Relaxed crystal structures

BaCuSeF (P4/nmm), relaxed in r2SCANh:
{"group": "P4/nmm", "origin": 2, "cell": {"a": 4.223, "c": 9.165}, "sites": [["Ba", "2c", 0.25, 0.25, 0.3294], ["Cu", "2a", 0.75, 0.25, 0], ["Se", "2c", 0.25, 0.25, 0.8476], ["F", "2b", 0.75, 0.25, 0.5]]}

BaAgSeF (P4/nmm), relaxed in r2SCANh:
{"group": "P4/nmm", "origin": 2, "cell": {"a": 4.353, "c": 9.482}, "sites": [["Ba", "2c", 0.25, 0.25, 0.3415], ["Ag", "2a", 0.75, 0.25, 0], ["Se", "2c", 0.25, 0.25, 0.8186], ["F", "2b", 0.75, 0.25, 0.5]]}

Ba2ZnSe2F2 (P-4m2), relaxed in r2SCANh:
{"group": "P-4m2", "cell": {"a": 4.216, "c": 9.209}, "sites": [["Ba", "2g", 0, 0.5, 0.3299], ["Zn", "1a", 0, 0, 0], ["Se", "2g", 0, 0.5, 0.8485], ["F", "1c", 0.5, 0.5, 0.5], ["F", "1d", 0, 0, 0.5]]}

Ba2SeF2 (P-3m1), relaxed in r2SCANh:
{"group": "P-3m1", "cell": {"a": 4.497, "c": 7.499}, "sites": [["Ba", "2d", "1/3", "2/3", 0.2643], ["F", "2d", "1/3", "2/3", 0.6175], ["Se", "1a", 0, 0, 0]]}

Ba3SeF4 (R-3m), relaxed in r2SCANh:
{"group": "R-3m", "cell": {"a": 4.452, "c": 33.239}, "sites": [["Se", "3a", 0, 0, 0], ["Ba", "3b", 0, 0, 0.5], ["Ba", "6c", 0, 0, 0.2732], ["F", "6c", 0, 0, 0.4202], ["F", "6c", 0, 0, 0.1927]]}

Ra3SeF4 (R-3m), relaxed in r2SCANh:
{"group": "R-3m", "cell": {"a": 4.59, "c": 34.252}, "sites": [["Se", "3a", 0, 0, 0], ["Ra", "3b", 0, 0, 0.5], ["Ra", "6c", 0, 0, 0.2734], ["F", "6c", 0, 0, 0.42], ["F", "6c", 0, 0, 0.1927]]}

Ac2SeF4 (R-3m), relaxed in r2SCANh:
{"group": "R-3m", "cell": {"a": 4.32, "c": 23.948}, "sites": [["Se", "3a", 0, 0, 0], ["Ac", "6c", 0, 0, 0.2432], ["F", "6c", 0, 0, 0.4322], ["F", "6c", 0, 0, 0.1383]]}

BaAc2SeF6 (P-3m1), relaxed in r2SCANh:
{"group": "P-3m1", "cell": {"a": 4.321, "c": 11.597}, "sites": [["Se", "1a", 0, 0, 0], ["Ba", "1b", 0, 0, 0.5], ["Ac", "2d", "1/3", "2/3", 0.1877], ["F", "2d", "2/3", "1/3", 0.2121], ["F", "2c", 0, 0, 0.2776], ["F", "2d", "1/3", "2/3", 0.4125]]}

SrAc2SeF6 (P-3m1), relaxed in r2SCANh:
{"group": "P-3m1", "cell": {"a": 4.28, "c": 11.272}, "sites": [["Se", "1a", 0, 0, 0], ["Sr", "1b", 0, 0, 0.5], ["Ac", "2d", "1/3", "2/3", 0.1936], ["F", "2d", "2/3", "1/3", 0.2183], ["F", "2c", 0, 0, 0.2876], ["F", "2d", "1/3", "2/3", 0.4247]]}

Ac2SeF4 (R3m), relaxed in r2SCANh:
{"group": "R3m", "cell": {"a": 4.291, "c": 24.232}, "sites": [["Se", "3a", 0, 0, 0], ["Ac", "3a", 0, 0, 0.4248], ["Ac", "3a", 0, 0, 0.24], ["F", "3a", 0, 0, 0.7601], ["F", "3a", 0, 0, 0.1369], ["F", "3a", 0, 0, 0.5387], ["F", "3a", 0, 0, 0.8749]]}

Ac2SeF4 (P4mm), relaxed in r2SCANh:
{"group": "P4mm", "cell": {"a": 4.27, "c": 8.003}, "sites": [["Ac", "1a", 0, 0, 0], ["F", "2c", 0.5, 0, 0.2046], ["Ac", "1b", 0.5, 0.5, 0.4177], ["F", "2c", 0.5, 0, 0.5434], ["Se", "1b", 0.5, 0.5, 0.8763]]}
